Relaxed structures: amorphous SiO2/HfO2 with an oxide layer of 75% Mg and 25% Cs

Each slab has the added oxide between SiO2 below and HfO2 above. Learned potentials melted, quenched and relaxed it. DFT then relaxed only its middle, for up to 12 steps.

A slab (Cs2Hf24Mg6O103Si24), relaxed in r2SCAN:
159
Lattice="10.5 0 0 0 10.5 0 0 0 29" pbc="T T F"
O 6.974 1.133 5.431
O 4.211 0.313 5.611
O 9.504 0.503 5.621
O 8.792 3.213 5.62
O 1.548 0.157 5.655
Si 8.408 1.641 6.019
O 10.424 8.464 6.148
Si 5.689 0.572 6.281
Si 2.854 0.858 6.327
O 9.564 5.928 6.269
Si 0.152 10.073 6.314
O 3.076 2.492 6.402
O 7.142 5.053 6.547
Si 8.686 4.574 6.566
O 6.045 9.573 6.776
Si 9.586 7.378 7.046
O 8.088 7.968 7.145
O 4.683 4.481 7.164
O 5.433 1.809 7.318
Si 4.251 2.934 7.463
Si 5.97 5.375 7.611
O 8.391 1.663 7.654
O 5.741 6.997 7.69
Si 6.633 8.383 7.688
O 2.651 0.529 7.937
O 0.215 10.229 7.95
O 0.504 2.255 7.992
O 9.149 4.119 8.059
Si 9.465 2.589 8.456
Si 1.196 0.878 8.571
O 10.138 7.206 8.579
O 3.826 2.789 9.003
O 6.43 4.784 9.047
O 6.766 9.087 9.13
O 1.927 4.218 9.9
O 9.24 2.334 10.02
O 1.543 0.975 10.07
Mg 3.406 0.864 10.232
Si 10.007 7.207 10.204
Si 3.351 3.573 10.338
Si 6.023 9.48 10.53
O 4.369 4.79 10.611
Si 5.968 4.861 10.627
O 8.439 7.255 10.561
O 4.325 9.305 10.611
O 10.459 5.752 10.752
O 0.219 8.424 11.02
O 6.106 0.509 11.098
Si 1.022 4.632 11.17
O 6.197 6.292 11.346
O 3.413 2.404 11.378
O 10.256 0.44 11.518
Si 9.894 2 11.463
O 6.648 3.805 11.652
O 0.394 3.263 11.799
Si 7.427 7.239 11.804
O 6.664 8.68 11.762
Si 0.502 9.649 12.108
O 2.16 9.79 12.098
O 2.122 5.224 12.217
Si 3.606 9.116 12.159
O 8.838 2.112 12.652
O 3.494 7.569 12.655
Si 5.84 0.581 12.757
O 5.332 2.064 13.074
O 4.625 10.013 13.063
Si 6.171 3.46 13.207
Si 2.25 6.449 13.303
O 7.963 6.937 13.267
O 0.842 7.11 13.47
O 10.421 9.574 13.615
O 7.151 0.388 13.689
Mg 4.857 6.557 13.813
O 5.303 4.612 13.881
Cs 2.802 2.864 13.981
Si 8.169 1.654 14.067
Mg 9.691 7.814 14.057
O 7.324 3.054 14.289
O 3.083 5.896 14.544
Cs 10.192 4.38 14.986
O 9.169 1.394 15.275
Mg 0.216 0.184 15.353
Mg 7.412 6.551 15.38
O 1.817 1.155 15.616
O 5.532 6.785 15.567
O 9.163 7.103 15.681
Mg 4.446 4.944 15.825
O 4.337 3.369 17.071
O 0.089 0.406 17.334
O 7.399 5.778 17.258
O 7.251 0.567 17.387
O 0.25 2.971 17.428
O 0.467 5.762 17.405
O 3.722 5.842 17.382
O 3.874 0.777 17.51
Hf 1.91 1.568 17.525
O 7.358 3.059 17.453
O 0.432 8.28 17.465
O 3.798 8.345 17.511
O 7.305 8.271 17.476
Hf 9.182 7.017 17.705
Hf 5.562 7.116 17.713
Hf 8.983 1.719 17.773
Hf 5.621 1.789 17.828
Hf 2.086 7.022 17.914
Hf 0.387 4.365 18.928
Hf 3.853 4.394 18.907
Hf 7.373 4.463 18.901
Hf 7.291 9.667 18.948
Hf 0.252 9.628 18.971
Hf 3.826 9.754 18.959
O 1.974 0.243 19.066
O 9.13 5.518 19.127
O 5.605 5.58 19.075
O 9.015 0.316 19.243
O 2.213 3.02 19.182
O 5.591 0.331 19.279
O 2.118 5.554 19.308
O 5.543 3.045 19.416
O 9.084 3.009 19.401
O 5.566 8.318 19.402
O 9.095 8.274 19.377
O 2.071 8.282 19.469
O 0.34 4.177 21.077
O 3.832 4.178 21.074
O 7.344 4.176 21.077
O 0.339 9.426 21.07
O 3.836 9.425 21.069
O 7.344 9.425 21.071
O 0.337 1.649 21.272
O 3.834 1.649 21.269
O 7.34 1.648 21.266
O 0.336 6.896 21.27
O 3.838 6.897 21.27
O 7.336 6.896 21.266
Hf 2.086 2.764 21.561
Hf 5.587 2.762 21.553
Hf 9.089 2.766 21.558
Hf 2.086 8.011 21.551
Hf 5.588 8.012 21.554
Hf 9.087 8.014 21.552
Hf 0.337 0.174 22.657
Hf 3.836 0.173 22.656
Hf 7.339 0.177 22.656
Hf 0.336 5.427 22.663
Hf 3.835 5.426 22.661
Hf 7.337 5.428 22.66
O 2.089 4.13 23.037
O 5.584 4.131 23.025
O 9.092 4.131 23.035
O 2.089 9.377 23.026
O 5.588 9.38 23.025
O 9.09 9.38 23.027
O 2.086 1.319 23.087
O 5.588 1.321 23.079
O 9.086 1.323 23.086
O 2.085 6.573 23.084
O 5.588 6.574 23.087
O 9.083 6.575 23.084

A slab (Cs2Hf24Mg6O103Si24), relaxed in r2SCAN:
159
Lattice="10.5 0 0 0 10.5 0 0 0 29" pbc="T T F"
O 3.003 5.303 5.436
O 2.218 7.992 5.469
O 0.328 6.162 5.669
O 0.389 10.054 5.706
O 3.007 0.001 5.999
O 3.948 2.685 5.99
Si 1.937 6.441 5.974
O 8.006 0.011 6.127
O 5.602 4.932 6.216
O 9.13 8.247 6.195
Si 1.809 9.397 6.231
Si 4.059 4.326 6.282
O 8.254 5.712 6.434
Si 9.542 6.713 6.547
Si 9.46 9.825 6.49
Si 3.913 1.186 6.708
O 5.473 0.71 6.864
Si 6.841 5.403 7.213
Si 6.946 0.243 7.37
O 2.064 6.485 7.599
O 3.537 4.511 7.763
O 1.465 8.93 7.794
O 6.519 6.773 8.037
O 9.767 10.467 7.98
O 10.076 6.903 8.074
O 3.166 1.264 8.154
O 6.835 9.361 8.24
O 7.665 1.368 8.322
O 7.048 4.171 8.269
Si 1.074 7.456 8.434
Si 9.141 1.09 8.996
Si 6.793 7.977 9.096
O 3.725 9.334 9.074
O 10.055 2.446 9.232
Si 3.657 5.149 9.216
O 3.86 6.738 9.245
Si 3.515 0.385 9.48
Si 6.53 4.367 9.784
O 4.94 4.519 9.948
O 8.231 8.078 9.855
O 1.149 7.087 10.024
O 2.395 4.744 10.118
Si 4.086 8.1 10.061
O 5.687 8.154 10.232
O 8.888 0.237 10.373
O 2.216 0.43 10.437
O 4.83 0.833 10.352
O 6.869 2.947 10.413
O 7.22 5.591 10.619
Si 10.248 2.949 10.868
O 0.032 4.565 10.899
Si 1.287 5.638 10.896
Si 8.749 9.172 10.963
O 3.334 8.118 11.466
O 0.918 2.171 11.745
O 10.1 8.821 11.667
O 8.904 2.736 11.847
Mg 1.405 8.444 11.911
Si 4.999 0.838 11.99
Si 2.075 0.992 11.958
Si 7.256 2.899 11.956
O 7.53 9.227 12.07
Si 7.121 5.885 12.259
O 1.756 6.184 12.325
O 5.781 6.947 12.446
O 3.569 1.531 12.454
O 6.328 1.672 12.519
O 5.113 9.815 12.565
O 6.884 4.288 12.743
Mg 3.693 6.679 12.809
Si 6.235 8.618 12.819
O 1.731 10.264 12.932
O 8.278 6.611 13.026
Cs 9.226 0.561 13.957
Cs 10.073 4.448 14.187
O 6.425 8.464 14.391
O 3.835 6.833 14.729
Mg 2.388 9.89 14.824
Mg 8.003 7.434 14.914
O 1.572 8.067 15.181
O 8.01 5.686 15.675
Si 2.506 6.843 15.671
O 0.841 0.007 15.754
O 1.537 5.57 15.838
Mg 5.15 8.234 15.833
O 4.004 9.838 15.893
O 8.615 9.115 16.071
Mg 0.005 8.681 16.223
O 3.207 7.004 17.206
O 6.204 4.02 17.413
O 9.754 4.081 17.375
O 6.104 6.613 17.419
O 9.851 6.689 17.43
O 6.146 9.21 17.355
O 6.308 1.183 17.493
O 9.591 1.283 17.483
O 2.837 1.559 17.483
Hf 7.93 5.255 17.514
Hf 1.076 0.44 17.64
Hf 7.963 10.381 17.62
Hf 4.457 0.021 17.746
O 2.809 4.361 17.707
Hf 0.862 5.214 17.759
Hf 4.625 5.174 17.922
O 10.459 9.284 18.142
O 2.495 9.578 18.181
Hf 6.311 2.578 19.001
Hf 9.658 2.657 19.012
Hf 6.275 7.908 18.976
Hf 2.792 2.782 19.088
Hf 9.649 7.777 19.08
Hf 2.927 7.907 19.077
O 8.002 9.028 19.104
O 7.984 3.764 19.175
O 0.932 3.825 19.263
O 4.606 9.041 19.275
O 4.613 3.808 19.384
O 7.971 6.495 19.382
O 1.107 6.715 19.363
O 7.992 1.224 19.499
O 0.998 1.342 19.511
O 4.499 1.296 19.485
O 4.499 6.507 19.487
O 2.766 7.673 21.147
O 6.269 7.676 21.146
O 9.772 7.673 21.144
O 2.765 2.425 21.163
O 6.263 2.426 21.16
O 9.764 2.427 21.16
O 2.769 5.143 21.346
O 6.267 5.146 21.339
O 9.768 5.145 21.344
O 9.769 10.399 21.348
O 2.767 10.398 21.351
O 6.266 10.399 21.355
Hf 1.017 1.014 21.642
Hf 4.516 1.015 21.647
Hf 8.018 1.015 21.644
Hf 1.019 6.26 21.627
Hf 4.518 6.262 21.625
Hf 8.018 6.264 21.625
Hf 2.768 3.678 22.745
Hf 6.267 3.681 22.74
Hf 9.766 3.679 22.742
Hf 2.767 8.921 22.735
Hf 6.268 8.924 22.736
Hf 9.769 8.922 22.732
O 1.013 2.38 23.117
O 4.519 2.383 23.12
O 8.015 2.385 23.116
O 1.017 7.624 23.103
O 4.521 7.63 23.098
O 8.02 7.631 23.098
O 1.018 4.823 23.16
O 4.519 4.827 23.161
O 8.014 4.829 23.159
O 1.017 10.067 23.164
O 4.514 10.07 23.169
O 8.02 10.071 23.165

A slab (Cs2Hf24Mg6O103Si24), relaxed in r2SCAN:
159
Lattice="10.5 0 0 0 10.5 0 0 0 29" pbc="T T F"
O 2.867 2.865 5.527
O 5.545 3.432 5.493
O 0.218 3.483 5.488
O 0.972 0.906 5.625
O 7.656 1.917 5.562
O 0.403 8.743 5.682
O 8.999 10.304 5.682
O 10.279 6.094 5.799
O 8.203 4.44 5.898
Si 1.363 2.436 6.015
Si 7.058 3.302 6.11
Si 9.795 4.607 6.249
O 2.228 7.192 6.212
Si 0.024 10.211 6.203
Si 7.805 0.562 6.427
Si 4.264 2.882 6.373
Si 0.621 7.326 6.422
O 6.435 10.212 6.423
O 4.045 9.175 6.672
O 4.459 1.349 6.901
Si 3.308 7.849 7.22
Si 5.028 10.358 7.205
O 4.31 6.599 7.51
O 1.403 2.57 7.637
O 4.238 3.925 7.63
O 6.815 3.069 7.681
O 0.079 10.281 7.841
O 10.083 4.404 7.86
O 8.265 0.832 7.972
O 2.075 5.135 8.042
O 0.199 7.421 8.007
Si 3.682 5.298 8.264
Si 1.043 3.939 8.437
O 2.537 8.238 8.609
O 5.268 10.115 8.784
Si 9.358 0.05 8.893
Si 6.539 3.26 9.282
Si 1.157 7.684 9.271
O 8.587 9.246 9.364
O 6.6 4.849 9.578
O 5.087 2.588 9.731
O 3.934 5.568 9.841
O 1.123 3.511 9.977
O 7.203 7.268 10.001
O 10.013 0.89 10.105
O 1.309 6.381 10.242
O 0.566 8.767 10.314
Si 5.096 9.655 10.309
O 7.586 2.618 10.371
O 4.463 8.181 10.505
Si 7.78 8.63 10.595
Si 7.067 5.843 10.787
O 4.207 0.33 11.011
Si 4.342 6.63 11.004
O 6.552 9.606 11.034
Si 4.52 1.944 11.11
Si 1.557 3.244 11.496
O 3.079 2.609 11.581
Si 9.986 0.945 11.723
O 8.325 5.512 11.652
O 5.685 6.084 11.702
Si 1.612 6.241 11.842
O 8.833 8.459 11.834
Si 10.458 8.622 11.816
Si 7.42 2.315 11.983
O 8.413 0.962 12.125
O 3.151 6.678 12.105
O 5.769 2.06 12.179
O 0.381 2.27 12.175
O 1.488 4.675 12.257
O 0.19 10.13 12.406
O 0.653 7.358 12.56
O 7.925 3.249 13.16
Mg 8.516 5.361 13.669
Cs 4.301 9.52 13.934
Mg 9.649 2.732 14.072
O 10.078 4.509 14.493
Mg 8.682 9.732 14.505
O 9.483 0.973 14.701
Cs 5.282 3.97 14.78
O 6.949 9.009 14.858
O 7.454 6.032 15.04
O 10.438 9.11 15.167
O 1.6 6.288 15.322
O 1.242 2.453 15.428
Hf 0.607 0.596 15.829
Hf 0.98 4.46 15.925
Hf 6.592 7.455 16.014
O 4.777 6.475 16.059
O 2.324 9.875 16.134
Hf 1.286 8.008 16.163
O 2.563 4.416 17.325
O 10.263 0.471 17.569
O 10.377 4.7 17.553
O 7.888 7.763 17.567
O 0.036 7.81 17.699
O 2.678 7.765 17.721
O 5.301 8.257 17.683
O 4.706 0.891 17.766
O 5.127 4.269 17.786
Hf 3.886 5.962 17.837
Hf 3.764 9.613 18.068
Mg 3.811 2.748 18.168
Mg 9.132 6.223 18.178
Mg 9.082 9.341 18.216
O 2.035 2.386 18.88
O 7.31 2.502 18.912
O 7.372 9.785 19.137
Hf 1.03 4.267 19.218
O 7.446 5.896 19.165
O 2.147 9.799 19.199
Hf 6.173 0.926 19.301
Hf 6.375 4.2 19.328
Hf 6.474 7.852 19.268
Hf 0.73 0.914 19.362
O 2.256 5.938 19.384
Hf 1.212 7.723 19.399
O 4.948 6.27 19.618
O 4.897 2.62 19.849
O 10.226 2.652 19.817
O 10.275 6.169 19.793
O 10.203 9.535 19.826
O 4.863 9.591 19.79
O 0.864 0.864 21.418
O 6.113 0.863 21.416
O 0.865 4.364 21.419
O 6.115 4.365 21.418
O 0.865 7.863 21.418
O 6.115 7.863 21.419
O 3.586 0.862 21.612
O 8.836 0.861 21.612
O 3.586 4.36 21.613
O 8.837 4.36 21.613
O 3.587 7.859 21.613
O 8.836 7.861 21.613
Hf 4.7 2.61 21.901
Hf 9.952 2.61 21.901
Hf 4.701 6.11 21.903
Hf 9.951 6.112 21.902
Hf 4.699 9.611 21.901
Hf 9.95 9.611 21.9
Hf 2.114 0.859 23.002
Hf 7.364 0.859 23.002
Hf 2.114 4.359 23.004
Hf 7.365 4.359 23.003
Hf 2.115 7.858 23.003
Hf 7.364 7.859 23.002
O 0.818 2.613 23.376
O 3.26 2.609 23.427
O 6.069 2.613 23.373
O 8.51 2.609 23.426
O 0.818 6.114 23.378
O 3.259 6.107 23.426
O 6.068 6.113 23.377
O 8.509 6.108 23.425
O 0.819 9.613 23.375
O 3.26 9.609 23.424
O 6.068 9.614 23.374
O 8.51 9.609 23.424

A slab (Cs2Hf24Mg6O103Si24), relaxed in r2SCAN:
159
Lattice="10.5 0 0 0 10.5 0 0 0 28" pbc="T T F"
O 1.528 5.65 5.168
O 10.086 7.745 5.267
O 4.692 8.739 5.308
O 2.846 0.21 5.416
O 0.362 1.265 5.443
O 2.357 2.89 5.369
O 7.409 8.107 5.355
O 3.949 4.829 5.792
Si 0.961 7.053 5.849
O 2.122 8.178 5.787
O 8.904 10.155 5.836
Si 1.901 1.433 5.931
Si 2.369 4.428 5.922
Si 8.849 8.543 5.988
Si 3.306 9.261 6.015
O 8.444 2.309 6.068
O 6.804 4.389 6.081
Si 5.981 8.136 6.119
Si 9.491 1.085 6.288
Si 5.364 5.053 6.562
O 5.612 6.641 6.602
Si 8.04 3.655 6.891
O 9.398 4.539 7.143
O 1.598 4.3 7.378
O 0.579 6.617 7.366
O 6.166 9.104 7.426
O 1.927 1.31 7.564
O 8.875 8.168 7.562
O 3.611 9.394 7.614
O 9.86 1.13 7.875
Si 0.256 5.11 7.881
O 5.057 4.369 7.993
O 7.438 3.297 8.369
Si 4.966 9.235 8.505
Si 0.757 1.27 8.68
O 5.227 0.206 9.082
Si 6.075 3.791 9.101
Si 9.004 8.146 9.165
O 8.002 6.904 9.439
O 10.472 5.168 9.472
O 0.783 2.618 9.582
O 0.034 7.977 9.734
O 4.887 8.159 9.705
O 0.927 0.094 9.77
O 5.256 2.661 9.875
O 8.377 9.402 9.964
O 6.507 4.853 10.203
Si 5.592 1.148 10.302
O 7.182 1.102 10.636
Si 7.24 6.199 10.67
O 2.712 7.879 10.767
Si 10.138 5.364 11.047
Si 1.14 7.886 10.98
Si 1.134 2.935 11.112
Si 4.412 7.478 11.181
Si 8.077 10.376 11.222
O 2.579 3.612 11.316
Si 0.53 0.152 11.354
O 3.965 5.879 11.385
O 8.594 5.637 11.487
O 6.179 7.062 11.472
O 9.507 0.604 11.608
O 4.735 0.772 11.587
O 0.007 3.909 11.736
O 0.602 6.493 11.696
O 1.379 1.494 11.917
O 0.827 9.198 11.943
Si 3.389 4.705 12.277
Mg 3.479 1.874 12.52
O 7.38 9.78 12.524
O 4.44 8.329 12.69
O 4.457 3.655 12.953
Cs 7.767 2.997 13.076
Mg 5.387 10.18 13.075
O 2.527 5.082 13.616
O 3.711 0.77 14.054
O 5.117 6.227 14.244
Cs 8.42 6.595 14.257
Si 4.731 7.784 14.265
O 6.342 0.799 14.506
Mg 7.716 9.915 14.568
O 5.976 8.664 14.847
Mg 1.251 4.303 14.923
Hf 4.28 4.545 14.919
O 9.464 9.227 14.975
O 9.916 3.779 15.087
O 3.423 8.026 15.202
O 5.777 3.288 15.349
Hf 4.819 1.356 15.485
O 2.92 3.266 15.67
O 0.977 5.047 16.844
O 0.846 7.732 16.757
Hf 2.552 8.842 16.792
Hf 9.705 9.025 16.841
O 4.316 10.2 16.753
O 1.09 10.282 16.817
O 7.777 10.29 16.761
O 4.681 5.061 16.88
O 7.906 5.105 16.896
O 8.104 7.752 16.879
Mg 6.373 8.785 16.923
Hf 9.671 3.896 17.007
Hf 6.4 3.795 17.262
O 5.638 1.923 17.637
Mg 2.278 3.602 17.562
O 0.446 2.549 17.735
O 8.116 2.643 17.661
O 2.927 7.406 18.16
O 6.026 7.365 18.315
Hf 7.789 0.819 18.391
O 2.88 1.97 18.406
Hf 0.944 6.379 18.385
Hf 8.046 6.511 18.437
Hf 1.096 0.881 18.472
Hf 4.461 6.161 18.546
Hf 4.351 0.655 18.566
O 9.778 7.554 18.739
O 9.64 10.46 18.765
O 9.712 5.022 18.865
O 2.676 9.958 18.935
O 6.148 4.78 19.005
O 2.664 4.956 18.986
O 6.183 10.181 18.996
O 0.932 0.832 20.613
O 4.433 0.83 20.615
O 7.935 0.833 20.614
O 0.935 6.08 20.612
O 4.434 6.08 20.61
O 7.933 6.083 20.612
O 0.937 3.554 20.808
O 4.436 3.554 20.809
O 7.935 3.555 20.808
O 0.94 8.805 20.81
O 4.436 8.804 20.81
O 7.936 8.806 20.809
Hf 2.686 4.669 21.096
Hf 6.186 4.669 21.096
Hf 9.686 4.669 21.095
Hf 2.688 9.919 21.1
Hf 6.186 9.919 21.099
Hf 9.688 9.919 21.097
Hf 0.936 2.082 22.197
Hf 4.436 2.084 22.199
Hf 7.936 2.084 22.197
Hf 0.937 7.332 22.196
Hf 4.436 7.331 22.197
Hf 7.935 7.333 22.196
O 2.684 0.791 22.569
O 6.186 0.79 22.569
O 9.686 0.787 22.569
O 2.686 3.232 22.626
O 6.186 3.231 22.623
O 9.686 3.228 22.62
O 2.688 6.04 22.566
O 6.184 6.039 22.567
O 9.685 6.037 22.567
O 2.686 8.481 22.628
O 6.186 8.48 22.625
O 9.687 8.477 22.62

A slab (Cs2Hf24Mg6O103Si24), relaxed in r2SCAN:
159
Lattice="10.5 0 0 0 10.5 0 0 0 29" pbc="T T F"
O 2.196 9.582 5.395
O 3.457 1.497 5.534
O 4.907 9.695 5.553
O 2.229 6.995 5.68
O 3.56 4.339 5.777
O 10.252 8.343 5.91
Si 3.481 10.419 5.965
Si 1.383 8.343 6.113
O 7.583 8.795 6.165
Si 2.72 5.62 6.443
Si 3.714 2.834 6.464
Si 6.082 9.27 6.63
O 9.355 0.16 6.75
O 10.402 2.577 6.674
O 1.267 4.969 6.764
Si 9.071 9.065 6.821
O 5.261 2.635 6.984
O 6.335 0.138 7.445
Si 0.986 3.529 7.438
Si 9.438 1.567 7.53
O 5.471 8.047 7.493
O 2.467 2.821 7.561
O 3.37 10.364 7.605
O 7.912 2.169 7.683
O 3.667 6.087 7.69
O 1.453 8.596 7.719
Si 6.341 1.71 7.8
O 9.073 8.654 8.409
Si 4.519 7.212 8.502
Si 2.511 9.425 8.623
O 0.241 3.894 8.812
O 10.253 1.353 8.924
O 9.43 6.233 9.15
O 3.45 8.221 9.213
O 5.871 1.698 9.332
O 5.561 6.921 9.721
Si 9.263 7.703 9.693
Si 9.698 4.749 9.82
O 1.856 10.068 9.935
O 6.252 9.631 10.017
O 8.334 4.028 10.183
Si 6.484 0.674 10.481
O 8.074 1.151 10.469
Si 9.686 1.315 10.498
O 0.142 8.069 10.473
Cs 3.323 2.154 10.613
O 7.959 7.791 10.633
Si 6.374 8.102 10.607
Si 0.826 9.399 11.057
O 10.2 0 11.238
O 0.126 4.952 11.178
O 10.001 2.506 11.562
Mg 7.715 2.917 11.678
Cs 2.918 6.158 11.68
O 5.874 1.213 11.804
O 5.744 8.074 12.045
Si 0.212 3.821 12.373
O 1.543 9.048 12.439
O 1.775 3.427 12.585
O 3.938 9.917 12.914
O 1.796 0.97 13.404
O 7.594 2.359 13.44
Si 4.992 8.671 13.383
Si 2.42 9.99 13.475
O 3.958 2.409 13.651
Mg 5.546 1.18 13.787
O 10.109 4.315 13.753
O 4.059 7.45 13.8
Si 2.402 2.474 13.851
O 6.032 9.548 14.233
Si 7.442 2.853 14.947
O 6.956 4.444 14.881
O 2.302 9.409 14.983
O 1.667 3.02 15.168
Mg 3.454 6.58 15.429
O 6.19 1.942 15.532
Mg 7.292 9.298 15.729
Hf 0.271 4.355 15.768
O 1.616 5.927 15.847
O 8.781 2.998 15.884
O 8.761 7.994 15.9
O 8.601 0.234 15.999
O 4.89 5.589 16.098
Mg 10.077 9.493 16.144
Si 6.289 4.907 16.256
O 4.455 8.269 16.262
Si 3.39 9.488 16.26
O 3.951 0.47 16.445
O 7.041 6.041 17.184
O 6.32 3.682 17.349
O 0.281 0.502 17.42
Hf 8.995 1.538 17.432
O 10.158 5.723 17.395
Hf 5.162 1.857 17.537
O 0.168 3.186 17.493
O 2.471 8.988 17.495
O 6.83 8.629 17.629
O 3.422 3.021 17.724
O 10.453 8.348 17.733
Hf 8.656 7.24 17.784
O 3.369 6.337 17.928
Hf 1.457 6.903 17.869
Hf 5.258 7.09 17.883
O 7.014 1.131 17.98
Mg 1.691 1.94 18.073
O 4.95 0.303 18.967
O 8.898 0.268 19.188
Hf 6.94 4.337 19.239
Hf 3.398 4.422 19.161
Hf 10.285 4.36 19.162
O 5.306 5.554 19.238
Hf 0.153 9.782 19.187
Hf 6.993 9.931 19.171
O 1.486 5.52 19.278
O 8.549 5.579 19.29
Hf 3.35 9.656 19.282
O 1.843 0.41 19.427
O 8.644 3.01 19.459
O 5.017 8.269 19.545
O 5.203 3.01 19.613
O 8.538 8.303 19.569
O 1.627 3.117 19.692
O 1.653 8.218 19.662
O 3.385 4.17 21.28
O 6.888 4.171 21.279
O 10.386 4.171 21.279
O 3.383 9.418 21.261
O 6.885 9.419 21.263
O 10.386 9.419 21.261
O 3.39 1.645 21.469
O 6.889 1.647 21.471
O 10.388 1.648 21.47
O 3.388 6.893 21.464
O 6.887 6.892 21.463
O 10.386 6.893 21.462
Hf 1.637 8.01 21.746
Hf 5.138 8.01 21.745
Hf 8.638 8.008 21.746
Hf 1.639 2.762 21.765
Hf 5.139 2.762 21.766
Hf 8.638 2.763 21.765
Hf 3.388 0.171 22.849
Hf 6.889 0.173 22.85
Hf 10.388 0.173 22.849
Hf 3.387 5.43 22.859
Hf 6.887 5.429 22.86
Hf 10.387 5.429 22.859
O 1.635 4.137 23.234
O 5.137 4.138 23.234
O 8.636 4.137 23.235
O 1.639 9.384 23.214
O 5.136 9.384 23.212
O 8.64 9.382 23.214
O 1.639 1.323 23.285
O 5.14 1.322 23.288
O 8.639 1.322 23.287
O 1.636 6.579 23.279
O 5.137 6.58 23.281
O 8.637 6.579 23.281

A slab (Cs2Hf24Mg6O103Si24), relaxed in r2SCAN:
159
Lattice="10.5 0 0 0 10.5 0 0 0 29" pbc="T T F"
O 2.8 1.732 5.257
O 3.78 4.45 5.351
O 2.109 9.531 5.49
O 5.702 6.305 5.605
O 2.849 6.98 5.682
Si 3.501 2.99 6.04
Si 4.111 5.93 6.001
O 8.087 7.658 6.076
Si 2.239 0.499 6.188
Si 1.842 8.138 6.331
O 0.204 7.961 6.388
O 4.866 2.257 6.53
O 8.111 5.045 6.478
Si 7.133 6.383 6.478
O 0.777 1.049 6.615
O 9.102 10.183 6.593
Si 9.228 8.556 6.845
O 8.94 2.442 6.903
Si 9.775 1.052 7.202
O 2.535 3.349 7.304
O 3.264 0.193 7.469
Si 8.142 3.76 7.503
O 4.159 5.885 7.625
O 6.579 3.515 7.781
O 2.259 8.384 7.9
Si 5.511 2.351 8.004
O 6.653 6.576 8.02
O 4.837 8.443 8.034
O 8.918 8.432 8.436
Si 3.508 9.333 8.363
Si 5.133 6.892 8.468
O 6.283 1.079 8.65
O 9.939 0.973 8.822
Si 2.794 3.078 8.873
O 8.663 4.085 9.014
O 4.367 2.756 9.073
O 1.757 1.961 9.378
O 2.52 4.352 9.883
O 4.859 6.396 9.924
O 3.46 9.799 9.908
Si 8.612 8.464 10.011
Si 6.848 0.676 10.129
Si 0.354 1.543 10.088
O 7.801 9.873 10.238
Si 8.53 3.37 10.441
O 7.689 7.172 10.391
O 7.622 2.027 10.619
O 10.072 2.935 10.752
O 0.772 6.052 10.881
O 9.916 8.326 10.991
O 5.569 0.399 11.086
Si 2.081 5.128 11.241
Si 4.316 9.867 11.3
O 7.838 4.481 11.372
O 0.598 0.846 11.483
Si 4.757 6.781 11.469
O 4.87 8.374 11.515
Si 7.641 6.09 11.614
O 3.353 6.044 11.882
Si 10.43 7.03 11.916
O 6.105 6.179 12.144
O 1.699 4.199 12.521
O 8.968 6.441 12.481
Mg 0.604 2.522 12.63
O 3.53 10.34 12.621
Cs 5.243 3.171 13.125
O 0.838 7.239 13.193
Cs 10.05 9.829 13.979
Mg 1.72 5.686 14.052
O 4.417 8.359 14.117
Si 3.826 9.884 14.211
O 10.405 2.3 14.403
O 6.131 5.681 14.685
O 4.789 0.419 14.931
O 2.408 9.8 15.041
O 3.297 5.474 15.167
Hf 4.745 6.844 15.31
O 0.261 5.144 15.406
O 5.319 3.09 16.001
Mg 7.448 5.572 16.008
Hf 10.388 3.23 16.052
O 8.176 3.525 16.114
O 1.89 2.799 16.464
Mg 3.563 3.983 16.502
O 8.976 6.715 16.52
O 1.021 7.537 16.493
Si 0.036 6.282 16.579
Mg 4.862 1.193 16.689
Si 6.722 3.146 16.831
O 6.302 7.198 16.809
Hf 2.251 9.134 16.908
O 3.759 7.748 17.049
O 6.672 1.662 17.509
O 6.585 4.535 17.741
O 0.799 10.498 17.746
O 3.486 0.117 17.789
O 0.448 5.493 17.951
Hf 8.064 7.925 18.003
O 3.6 5.356 18.106
O 7.425 9.731 18.124
Hf 1.902 1.755 18.246
O 10.468 2.786 18.155
O 3.804 2.682 18.324
Hf 5.194 6.686 18.445
Mg 2.055 6.649 18.506
O 9.787 8.133 18.917
O 2.066 8.537 19.049
O 7.136 6.714 19.189
Hf 7.288 0.821 19.316
O 7.806 2.764 19.529
Hf 0.252 4.244 19.614
O 4.739 8.084 19.645
Hf 0.257 9.667 19.601
Hf 3.539 4.099 19.715
Hf 7.293 4.602 19.719
Hf 3.772 9.757 19.701
O 1.827 2.971 19.892
O 9.118 0.313 20.122
O 2.001 0.362 20.146
O 5.438 0.444 20.118
O 5.322 5.184 20.118
O 1.935 5.476 20.131
O 9.107 5.278 20.163
O 0.221 4.294 21.82
O 3.721 4.293 21.817
O 7.221 4.292 21.819
O 0.22 9.543 21.817
O 3.722 9.541 21.818
O 7.221 9.542 21.818
O 0.221 1.57 22.014
O 3.722 1.569 22.013
O 7.222 1.57 22.015
O 0.223 6.821 22.011
O 3.722 6.82 22.015
O 7.223 6.819 22.015
Hf 1.97 0.457 22.299
Hf 5.472 0.456 22.302
Hf 8.97 0.458 22.302
Hf 1.971 5.707 22.302
Hf 5.471 5.707 22.302
Hf 8.972 5.707 22.302
Hf 0.222 3.043 23.403
Hf 3.722 3.043 23.401
Hf 7.221 3.044 23.403
Hf 0.222 8.292 23.4
Hf 3.722 8.293 23.402
Hf 7.223 8.292 23.402
O 1.971 1.896 23.825
O 5.471 1.897 23.826
O 8.972 1.898 23.827
O 1.974 4.337 23.775
O 5.467 4.337 23.775
O 8.968 4.339 23.777
O 1.97 7.146 23.827
O 5.472 7.147 23.827
O 8.974 7.146 23.827
O 1.97 9.587 23.773
O 5.471 9.587 23.775
O 8.97 9.587 23.775
